Relaxed structures from a DFT study of the reaction O-H* + O-Zr(NEtMe)3* → (O)2Zr(NEtMe)2* + HNEtMe (later ligand exchange; following O-H* + Zr(NEtMe)4 → O-Zr(NEtMe)3* + HNEtMe; the grafted Zr is bonded to two O of the surface) on hydroxylated monoclinic ZrO2(-111), with 4.5 bridging OH per nm²

They can include metastable forms and reference structures, such as a clean host or a free molecule. Learned potentials proposed many of the starting structures, and made any amorphous part.

A slab (C6H26N2O78Zr37), relaxed in r2SCAN+rVV10 with the first 45 atoms held:
149
Lattice="11.9703 0 0 -4.9808 11.1149 0 0 0 30" pbc="T T F"
H 0.136 2.003 6.001
H 6.455 5.707 6.001
H 0.808 9.414 6
H 7.439 2.711 6.131
H 1.79 6.416 6.131
H -3.862 10.115 6.135
O -0.314 2.757 6.399
O 6.005 6.461 6.4
O 0.357 10.167 6.4
O 7.946 3.331 6.665
O 2.297 7.037 6.664
O -3.355 10.739 6.665
O 10.665 0.424 7.316
O 5.014 4.129 7.315
O -0.636 7.834 7.316
O 4.149 0.677 7.63
O 8.146 0.699 7.563
Zr 9.684 2.355 7.648
O -1.501 4.382 7.631
O 2.496 4.404 7.561
Zr 4.033 6.059 7.648
O -3.155 8.109 7.562
O 4.819 8.087 7.63
Zr -1.617 9.764 7.648
Zr 3.741 2.632 8.046
Zr -1.91 6.337 8.046
Zr 4.411 10.042 8.046
Zr 6.226 0.108 8.101
Zr 0.575 3.813 8.1
Zr 6.894 7.518 8.101
O 1.751 2.014 8.175
O 8.07 5.719 8.178
O 2.42 9.424 8.178
Zr 0.501 0.4 8.405
Zr 6.821 4.106 8.405
Zr 1.17 7.811 8.405
O 5.89 2.14 8.743
O 0.24 5.845 8.743
O 6.559 9.55 8.743
O -0.659 2.231 9.026
O 5.661 5.936 9.027
O 0.01 9.641 9.027
O 8.57 3.07 9.241
O 2.919 6.775 9.241
O -2.731 10.48 9.241
O 3.782 2.972 9.994
O -1.853 6.726 10.001
O 4.467 10.426 9.975
O 6.667 0.192 10.314
O 1.032 3.903 10.335
O 7.358 7.588 10.315
O 0.241 0.316 10.542
O 6.563 4.02 10.543
O 0.91 7.727 10.542
Zr 5.556 2.031 10.844
Zr 6.237 9.43 10.84
Zr -0.114 5.76 10.89
O -1.404 4.176 11.028
O 4.925 7.867 11.029
O 4.255 0.453 11.125
Zr -0.276 2.342 11.165
Zr 6.052 6.041 11.166
Zr 2.982 7.225 11.219
Zr 0.389 9.744 11.173
Zr 8.62 3.564 11.255
Zr -2.701 10.945 11.286
O 9.741 1.738 11.395
O 4.082 5.413 11.372
O -1.547 9.149 11.444
Zr 8.439 0.183 11.555
Zr 2.764 3.859 11.593
Zr -2.848 7.562 11.627
O 2.489 9.263 11.814
O 1.769 1.851 11.904
O 8.114 5.582 11.886
O 7.3 1.998 12.095
O 1.654 5.719 12.131
O -4.001 9.389 12.065
O 4.547 2.907 12.436
O 5.2 10.331 12.411
O -1.071 6.635 12.502
O -0.253 2.803 13.2
O 6.066 6.433 13.187
O 0.541 10.135 13.264
O 8.961 3.64 13.383
O 3.346 7.348 13.367
O -2.416 11.046 13.511
O 8.083 0.024 13.656
O 2.415 3.749 13.672
O -3.215 7.452 13.727
Zr 2.291 9.118 13.879
Zr 1.464 1.769 14.049
Zr 7.827 5.471 14.016
Zr 7.78 2.088 14.312
Zr 2.108 5.78 14.332
O 0.213 0.148 14.37
Zr 4.58 3.266 14.373
O 6.585 3.873 14.355
Zr -3.658 9.432 14.397
Zr 5.212 10.657 14.364
O 0.986 7.655 14.481
Zr -1.048 6.987 14.565
O 6.322 8.824 14.587
O 5.84 1.463 14.731
Zr -0.634 11.101 14.702
O 9.807 1.518 14.758
Zr -1.368 3.54 14.791
O 0.201 5.196 14.814
O 4.173 5.193 14.751
Zr 4.964 7.228 14.787
O -1.513 9.021 14.87
O 3.269 1.798 15.11
O -2.335 5.423 15.058
O 3.899 9.18 15.16
O 0.348 2.567 15.755
O 6.737 6.348 15.764
O 8.661 3.123 16.033
O 3.119 6.797 16.04
H 7.232 7.048 16.213
H 0.855 3.013 16.439
H 8.191 3.868 16.425
H 2.708 7.582 16.415
O -3.582 9.406 16.408
O -0.474 10.652 16.606
H -0.619 4.58 17.048
N -1.017 7.191 16.995
Zr -1.782 9.261 17.145
H 0.793 8.276 17.182
H 9.218 6.08 17.328
H 0.984 6.54 17.4
C 0.312 7.382 17.598
C -1.783 6.227 17.808
C -1.097 4.876 17.985
H -1.809 4.106 18.285
H -0.304 4.916 18.733
H 0.245 7.513 18.687
H -1.969 6.654 18.806
H 7.309 9.428 18.811
H 7.846 7.752 18.925
N -1.938 9.433 19.212
H 0.037 10.178 19.188
C 7.691 8.672 19.497
C -0.755 9.925 19.9
C -2.993 9.134 20.159
H 6.93 8.465 20.251
H -0.974 10.834 20.477
H -0.352 9.181 20.605
H -3.204 10.027 20.771
H -2.647 8.365 20.872

A slab (C6H26N2O78Zr37), relaxed in r2SCAN+rVV10 with the first 45 atoms held:
149
Lattice="11.9703 0 0 -4.9808 11.1149 0 0 0 30" pbc="T T F"
H 0.136 2.003 6.001
H 6.455 5.707 6.001
H 0.808 9.414 6
H 7.439 2.711 6.131
H 1.79 6.416 6.131
H -3.862 10.115 6.135
O -0.314 2.757 6.399
O 6.005 6.461 6.4
O 0.357 10.167 6.4
O 7.946 3.331 6.665
O 2.297 7.037 6.664
O -3.355 10.739 6.665
O 10.665 0.424 7.316
O 5.014 4.129 7.315
O -0.636 7.834 7.316
O 4.149 0.677 7.63
O 8.146 0.699 7.563
Zr 9.684 2.355 7.648
O -1.501 4.382 7.631
O 2.496 4.404 7.561
Zr 4.033 6.059 7.648
O -3.155 8.109 7.562
O 4.819 8.087 7.63
Zr -1.617 9.764 7.648
Zr 3.741 2.632 8.046
Zr -1.91 6.337 8.046
Zr 4.411 10.042 8.046
Zr 6.226 0.108 8.101
Zr 0.575 3.813 8.1
Zr 6.894 7.518 8.101
O 1.751 2.014 8.175
O 8.07 5.719 8.178
O 2.42 9.424 8.178
Zr 0.501 0.4 8.405
Zr 6.821 4.106 8.405
Zr 1.17 7.811 8.405
O 5.89 2.14 8.743
O 0.24 5.845 8.743
O 6.559 9.55 8.743
O -0.659 2.231 9.026
O 5.661 5.936 9.027
O 0.01 9.641 9.027
O 8.57 3.07 9.241
O 2.919 6.775 9.241
O -2.731 10.48 9.241
O 3.782 2.972 9.994
O -1.853 6.726 10.001
O 4.467 10.426 9.975
O 6.667 0.192 10.314
O 1.032 3.903 10.335
O 7.358 7.588 10.315
O 0.241 0.316 10.542
O 6.563 4.02 10.543
O 0.91 7.727 10.542
Zr 5.556 2.031 10.844
Zr 6.238 9.429 10.841
Zr -0.115 5.76 10.89
O -1.404 4.176 11.028
O 4.925 7.867 11.029
O 4.255 0.453 11.126
Zr -0.275 2.342 11.165
Zr 6.052 6.041 11.165
Zr 2.982 7.224 11.219
Zr 0.39 9.744 11.171
Zr 8.62 3.564 11.255
Zr -2.701 10.945 11.287
O 9.741 1.738 11.394
O 4.082 5.413 11.372
O -1.546 9.149 11.444
Zr 8.44 0.183 11.555
Zr 2.763 3.859 11.593
Zr -2.849 7.563 11.629
O 2.49 9.262 11.814
O 1.769 1.851 11.905
O 8.114 5.583 11.886
O 7.3 1.997 12.094
O 1.654 5.72 12.131
O -4.001 9.389 12.065
O 4.546 2.907 12.435
O 5.202 10.332 12.413
O -1.071 6.636 12.504
O -0.253 2.803 13.199
O 6.067 6.435 13.186
O 0.542 10.135 13.261
O 8.961 3.639 13.382
O 3.346 7.348 13.367
O -2.418 11.045 13.511
O 8.083 0.023 13.657
O 2.415 3.75 13.673
O -3.216 7.453 13.729
Zr 2.292 9.118 13.879
Zr 7.827 5.471 14.015
Zr 1.463 1.769 14.051
Zr 7.779 2.087 14.311
Zr 2.109 5.78 14.333
O 0.215 0.148 14.381
Zr 4.58 3.267 14.372
O 6.585 3.874 14.354
Zr -3.656 9.43 14.407
Zr 5.214 10.657 14.366
O 0.986 7.655 14.482
Zr -1.047 6.986 14.566
O 6.324 8.824 14.591
O 5.839 1.464 14.727
Zr -0.633 11.101 14.693
O 9.807 1.518 14.757
Zr -1.369 3.539 14.79
O 0.202 5.197 14.819
O 4.173 5.193 14.752
Zr 4.964 7.228 14.787
O -1.51 9.022 14.868
O 3.269 1.798 15.109
O -2.334 5.422 15.057
O 3.9 9.18 15.159
O 0.349 2.573 15.758
O 6.737 6.348 15.764
O 8.66 3.122 16.031
O 3.121 6.797 16.04
H 7.235 7.05 16.205
H 0.86 3.05 16.416
H 8.191 3.866 16.425
H 2.708 7.581 16.416
O -3.572 9.392 16.416
O -0.46 10.65 16.596
N -1.018 7.191 16.999
H -0.686 4.557 17.075
Zr -1.76 9.267 17.148
H 0.81 8.242 17.193
H 9.195 6.111 17.32
H 0.972 6.5 17.393
C 0.315 7.352 17.601
C -1.809 6.246 17.81
C -1.148 4.886 18.009
H 10.099 4.138 18.332
H -0.347 4.927 18.749
H 0.251 7.474 18.691
H -2 6.681 18.803
H 8.069 8.553 18.903
H 4.954 0.233 19.058
N -2.016 9.456 19.204
H 0.735 9.793 19.382
C -3.285 8.96 19.711
C 0.109 10.576 19.817
H -3.869 9.76 20.189
C -1.225 10.02 20.28
H -3.145 8.166 20.46
H 0.653 11.006 20.659
H -1.799 10.821 20.776
H -1.057 9.255 21.057

A slab (C6H26N2O78Zr37), relaxed in r2SCAN+rVV10 with the first 45 atoms held:
149
Lattice="11.9703 0 0 -4.9808 11.1149 0 0 0 30" pbc="T T F"
H 0.136 2.003 6.001
H 6.455 5.707 6.001
H 0.808 9.414 6
H 7.439 2.711 6.131
H 1.79 6.416 6.131
H -3.862 10.115 6.135
O -0.314 2.757 6.399
O 6.005 6.461 6.4
O 0.357 10.167 6.4
O 7.946 3.331 6.665
O 2.297 7.037 6.664
O -3.355 10.739 6.665
O 10.665 0.424 7.316
O 5.014 4.129 7.315
O -0.636 7.834 7.316
O 4.149 0.677 7.63
O 8.146 0.699 7.563
Zr 9.684 2.355 7.648
O -1.501 4.382 7.631
O 2.496 4.404 7.561
Zr 4.033 6.059 7.648
O -3.155 8.109 7.562
O 4.819 8.087 7.63
Zr -1.617 9.764 7.648
Zr 3.741 2.632 8.046
Zr -1.91 6.337 8.046
Zr 4.411 10.042 8.046
Zr 6.226 0.108 8.101
Zr 0.575 3.813 8.1
Zr 6.894 7.518 8.101
O 1.751 2.014 8.175
O 8.07 5.719 8.178
O 2.42 9.424 8.178
Zr 0.501 0.4 8.405
Zr 6.821 4.106 8.405
Zr 1.17 7.811 8.405
O 5.89 2.14 8.743
O 0.24 5.845 8.743
O 6.559 9.55 8.743
O -0.659 2.231 9.026
O 5.661 5.936 9.027
O 0.01 9.641 9.027
O 8.57 3.07 9.241
O 2.919 6.775 9.241
O -2.731 10.48 9.241
O 3.782 2.972 9.994
O -1.853 6.725 10.001
O 4.467 10.426 9.975
O 6.667 0.192 10.314
O 1.032 3.903 10.335
O 7.358 7.588 10.315
O 0.241 0.316 10.542
O 6.563 4.02 10.543
O 0.91 7.727 10.542
Zr 5.556 2.031 10.844
Zr 6.237 9.429 10.84
Zr -0.114 5.76 10.889
O -1.404 4.176 11.029
O 4.925 7.866 11.03
O 4.255 0.453 11.127
Zr -0.275 2.342 11.165
Zr 6.051 6.041 11.166
Zr 2.982 7.224 11.219
Zr 0.389 9.744 11.172
Zr 8.62 3.564 11.255
Zr -2.701 10.945 11.287
O 9.741 1.739 11.393
O 4.082 5.412 11.371
O -1.546 9.149 11.444
Zr 8.44 0.183 11.555
Zr 2.764 3.858 11.594
Zr -2.849 7.562 11.627
O 2.49 9.262 11.814
O 1.769 1.85 11.905
O 8.114 5.582 11.886
O 7.3 1.998 12.095
O 1.654 5.719 12.131
O -4.002 9.389 12.066
O 4.547 2.907 12.436
O 5.202 10.334 12.412
O -1.071 6.635 12.503
O -0.253 2.8 13.2
O 6.065 6.43 13.187
O 0.543 10.135 13.262
O 8.961 3.64 13.383
O 3.345 7.347 13.367
O -2.42 11.046 13.512
O 8.083 0.023 13.656
O 2.415 3.749 13.673
O -3.217 7.451 13.726
Zr 2.291 9.117 13.879
Zr 7.826 5.471 14.016
Zr 1.463 1.768 14.051
Zr 7.78 2.088 14.311
Zr 2.108 5.779 14.333
O 0.214 0.147 14.384
Zr 4.58 3.266 14.373
O 6.585 3.873 14.357
Zr -3.66 9.428 14.402
Zr 5.212 10.656 14.365
O 0.985 7.654 14.482
Zr -1.047 6.985 14.563
O 6.32 8.822 14.581
O 5.84 1.464 14.727
Zr -0.633 11.102 14.697
O 9.806 1.518 14.758
Zr -1.369 3.539 14.791
O 0.201 5.194 14.814
O 4.173 5.192 14.753
Zr 4.963 7.227 14.787
O -1.513 9.022 14.862
O 3.269 1.797 15.11
O -2.334 5.423 15.058
O 3.898 9.18 15.16
O 0.348 2.571 15.759
O 6.738 6.351 15.763
O 8.663 3.123 16.033
O 3.117 6.797 16.041
H 7.236 7.054 16.205
H 0.856 3.032 16.432
H 8.194 3.868 16.426
H 2.704 7.581 16.416
O -3.585 9.373 16.413
O -0.462 10.647 16.599
N -1.012 7.191 16.997
H -0.65 4.571 17.078
Zr -1.769 9.255 17.131
H 0.797 8.275 17.189
H 9.209 6.099 17.321
H 0.984 6.542 17.433
C 0.311 7.386 17.612
C -1.796 6.243 17.812
C -1.123 4.889 18.011
H -1.841 4.13 18.325
H 0.231 7.533 18.699
H -0.329 4.934 18.758
H -1.991 6.681 18.803
H 8.156 8.448 19.16
N -1.997 9.467 19.176
H -4.382 10.851 19.365
H -0.102 10.29 19.521
C -3.234 9.086 19.84
C -1.01 10.034 20.073
C -4.109 10.269 20.248
H -1.357 10.954 20.56
H -3.01 8.468 20.726
H 6.945 9.923 20.731
H -0.733 9.326 20.87
H -3.593 10.927 20.948

A slab (C6H26N2O78Zr37), relaxed in r2SCAN+rVV10 with the first 45 atoms held:
149
Lattice="11.9703 0 0 -4.9808 11.1149 0 0 0 30" pbc="T T F"
H 0.136 2.003 6.001
H 6.455 5.707 6.001
H 0.808 9.414 6
H 7.439 2.71 6.131
H 1.79 6.416 6.131
H -3.862 10.115 6.135
O -0.314 2.757 6.399
O 6.005 6.461 6.4
O 0.357 10.167 6.4
O 7.946 3.331 6.665
O 2.297 7.037 6.664
O -3.355 10.739 6.665
O 10.665 0.424 7.316
O 5.014 4.129 7.315
O -0.636 7.834 7.316
O 4.15 0.677 7.63
O 8.146 0.699 7.563
Zr 9.684 2.355 7.648
O -1.501 4.382 7.631
O 2.496 4.404 7.561
Zr 4.033 6.059 7.648
O -3.154 8.109 7.562
O 4.819 8.087 7.63
Zr -1.617 9.764 7.648
Zr 3.741 2.632 8.046
Zr -1.91 6.337 8.046
Zr 4.411 10.042 8.046
Zr 6.226 0.108 8.101
Zr 0.575 3.813 8.1
Zr 6.894 7.518 8.101
O 1.75 2.014 8.175
O 8.07 5.719 8.178
O 2.42 9.424 8.178
Zr 0.501 0.4 8.405
Zr 6.821 4.106 8.405
Zr 1.17 7.811 8.405
O 5.89 2.14 8.743
O 0.24 5.845 8.743
O 6.559 9.55 8.743
O -0.659 2.231 9.026
O 5.661 5.936 9.027
O 0.01 9.641 9.027
O 8.57 3.07 9.241
O 2.919 6.775 9.241
O -2.731 10.48 9.24
O 3.789 3.019 9.986
O -1.855 6.708 9.996
O 4.475 10.403 9.99
O 6.683 0.194 10.306
O 1.029 3.903 10.334
O 7.362 7.606 10.329
O 0.252 0.305 10.548
O 6.559 4.021 10.546
O 0.911 7.724 10.545
Zr 5.559 2.036 10.838
Zr 6.232 9.429 10.837
Zr -0.107 5.749 10.895
O 4.244 0.472 11.008
O -1.406 4.164 11.047
O 4.912 7.878 11.034
Zr -0.281 2.335 11.167
Zr 6.04 6.051 11.166
Zr 0.401 9.742 11.153
Zr 8.615 3.54 11.26
Zr 2.962 7.258 11.264
Zr -2.662 10.981 11.256
O 9.736 1.715 11.386
O 4.085 5.435 11.417
O -1.568 9.154 11.425
Zr 8.429 0.151 11.576
Zr 2.761 3.872 11.592
Zr -2.805 7.525 11.615
O 1.772 1.876 11.892
O 8.096 5.569 11.895
O 2.466 9.284 11.859
O 7.29 1.977 12.094
O 1.643 5.713 12.141
O -3.988 9.384 12.132
O 4.515 2.878 12.434
O -1.076 6.63 12.483
O 5.267 10.324 12.451
O 0.443 10.204 13.146
O -0.258 2.733 13.207
O 6.077 6.538 13.186
O 8.961 3.595 13.382
O 3.229 7.364 13.429
O -2.35 11.106 13.441
O 8.106 0.04 13.666
O 2.411 3.751 13.703
O -3.174 7.426 13.747
Zr 7.797 5.446 14.013
Zr 2.182 9.23 14.035
Zr 1.502 1.782 14.051
Zr -3.565 9.452 14.184
Zr 7.771 2.062 14.317
O 6.563 3.874 14.262
Zr 4.562 3.273 14.364
Zr 2.086 5.801 14.361
Zr 5.287 10.645 14.403
O 0.325 0.132 14.497
Zr -1.153 6.894 14.645
O 0.131 5.146 14.747
O 4.173 5.224 14.708
O 0.888 7.647 14.681
O 5.814 1.535 14.762
O 9.841 1.478 14.801
Zr -1.375 3.494 14.79
Zr 4.954 7.238 14.793
O 6.522 8.856 14.831
Zr -0.575 11.076 14.765
O -1.612 9.141 14.959
O 9.553 5.335 15.1
O 4.017 9.157 15.098
O 3.287 1.772 15.159
O 1.158 10.08 15.601
O 0.367 2.596 15.784
O 6.672 6.248 15.763
O 8.61 3.057 16.042
O 3.111 6.765 16.076
H 0.864 3.211 16.333
H 7.205 6.85 16.293
H 8.169 3.823 16.426
H 2.665 7.456 16.598
O -0.988 7.202 16.655
Zr 0.144 8.741 16.774
H -2.882 9.845 16.949
N -0.949 10.67 17.108
H 2.123 0.492 17.225
H 5.748 0.692 17.445
C -2.367 10.656 17.474
H 4.243 1.571 17.682
H 2.492 10.256 17.735
H 1.017 5.693 17.83
C 4.741 0.606 17.863
N 1.634 8.376 18.179
H 3.65 9.024 18.244
C 2.636 9.413 18.413
H -2.522 10.47 18.542
C 0.952 6.068 18.855
H 2.926 6.905 18.913
H -0.089 6.34 19.03
C 1.889 7.242 19.062
C 4.836 0.359 19.366
H 2.595 9.784 19.446
H 1.219 5.26 19.538
H 0.278 10.486 19.568
H 5.484 1.107 19.827
H 3.863 0.421 19.855
H 1.828 7.583 20.108

A slab (C6H26N2O78Zr37), relaxed in r2SCAN+rVV10 with the first 45 atoms held:
149
Lattice="11.9703 0 0 -4.9808 11.1149 0 0 0 30" pbc="T T F"
H 0.136 2.003 6.001
H 6.455 5.707 6.001
H 0.808 9.414 6
H 7.439 2.71 6.131
H 1.79 6.416 6.131
H -3.862 10.115 6.135
O -0.314 2.757 6.399
O 6.005 6.461 6.4
O 0.357 10.167 6.4
O 7.946 3.331 6.665
O 2.297 7.037 6.664
O -3.355 10.739 6.665
O 10.665 0.424 7.316
O 5.014 4.129 7.315
O -0.636 7.834 7.316
O 4.15 0.677 7.63
O 8.146 0.699 7.563
Zr 9.684 2.355 7.648
O -1.501 4.382 7.631
O 2.496 4.404 7.561
Zr 4.033 6.059 7.648
O -3.154 8.109 7.562
O 4.819 8.087 7.63
Zr -1.617 9.764 7.648
Zr 3.741 2.632 8.046
Zr -1.91 6.337 8.046
Zr 4.411 10.042 8.046
Zr 6.226 0.108 8.101
Zr 0.575 3.813 8.1
Zr 6.894 7.518 8.101
O 1.75 2.014 8.175
O 8.07 5.719 8.178
O 2.42 9.424 8.178
Zr 0.501 0.4 8.405
Zr 6.821 4.106 8.405
Zr 1.17 7.811 8.405
O 5.89 2.14 8.743
O 0.24 5.845 8.743
O 6.559 9.55 8.743
O -0.659 2.231 9.026
O 5.661 5.936 9.027
O 0.01 9.641 9.027
O 8.57 3.07 9.241
O 2.919 6.775 9.241
O -2.731 10.48 9.24
O 3.792 3.001 9.992
O -1.846 6.723 9.988
O 4.46 10.425 9.98
O 6.674 0.202 10.304
O 1.039 3.881 10.329
O 7.353 7.599 10.311
O 0.255 0.32 10.544
O 6.563 4.021 10.544
O 0.906 7.72 10.544
Zr 5.557 2.03 10.842
Zr -0.082 5.726 10.844
Zr 6.222 9.444 10.839
O 4.236 0.464 11.034
O -1.396 4.165 11.019
O 4.917 7.881 11.033
Zr -0.284 2.325 11.178
Zr 6.033 6.041 11.164
Zr 0.408 9.742 11.15
Zr 8.621 3.558 11.254
Zr 2.961 7.281 11.274
Zr -2.673 10.947 11.292
O 9.733 1.74 11.401
O 4.078 5.429 11.407
O -1.544 9.131 11.46
Zr 8.413 0.16 11.578
Zr 2.777 3.861 11.59
Zr -2.872 7.564 11.574
O 1.793 1.832 11.938
O 8.109 5.589 11.884
O 2.446 9.298 11.871
O 7.296 2.002 12.108
O 1.648 5.698 12.112
O -4.011 9.397 12.086
O 4.554 2.905 12.442
O -1.106 6.562 12.444
O 5.226 10.383 12.406
O 0.465 10.31 13.144
O -0.228 2.783 13.211
O 6.073 6.45 13.18
O 8.983 3.654 13.389
O 3.339 7.356 13.395
O -2.371 10.992 13.568
O 8.105 0.072 13.682
O 2.434 3.757 13.693
O -3.147 7.482 13.691
Zr 7.821 5.5 14.016
Zr 1.527 1.747 14.071
Zr 2.131 9.258 14.133
O 0.914 7.567 14.226
Zr 7.812 2.115 14.323
O 6.603 3.914 14.34
Zr 2.124 5.799 14.305
Zr -3.688 9.428 14.338
Zr 4.59 3.302 14.375
Zr -1.021 6.908 14.386
Zr 5.21 10.669 14.361
O 0.256 0.153 14.509
O 6.342 8.84 14.464
O 9.836 1.539 14.797
O 5.866 1.567 14.825
Zr -1.349 3.528 14.792
O 4.17 5.228 14.821
Zr 4.936 7.267 14.758
Zr -0.423 11.079 14.789
O 0.188 5.2 14.865
O -1.457 8.969 15.032
O 3.339 1.793 15.117
O -2.322 5.446 15.073
O 3.978 9.204 15.164
O 1.056 9.988 15.639
O 6.756 6.419 15.741
O 0.4 2.623 15.792
O 2.997 6.874 16.024
O 8.684 3.153 16.054
H 7.252 7.153 16.139
H 0.91 3.313 16.229
H 8.223 3.918 16.415
H 2.586 7.658 16.404
O -3.684 9.035 16.433
H 1.81 0.53 16.952
Zr -1.867 8.989 16.976
N -1.201 10.965 17.332
H 0.926 6.505 17.514
H 2.88 1.736 17.622
H -1.077 5.091 17.564
H 9.309 5.845 17.551
N -1.079 7.186 17.607
H 0.736 8.257 17.566
C 2.603 0.678 17.69
H 5.212 1.362 17.713
H 0.855 10.828 17.754
C 4.981 0.333 18.019
C -1.668 5.914 18
C 0.332 7.312 17.961
H 0.504 7.304 19.043
H 4.857 0.332 19.108
C 2.04 0.363 19.072
H -3.318 10.449 19.123
H 1.192 1.015 19.293
C -1.769 5.715 19.508
H 9.715 4.762 19.724
H 2.782 0.495 19.86
H -0.789 5.701 19.986
H -2.361 6.512 19.964
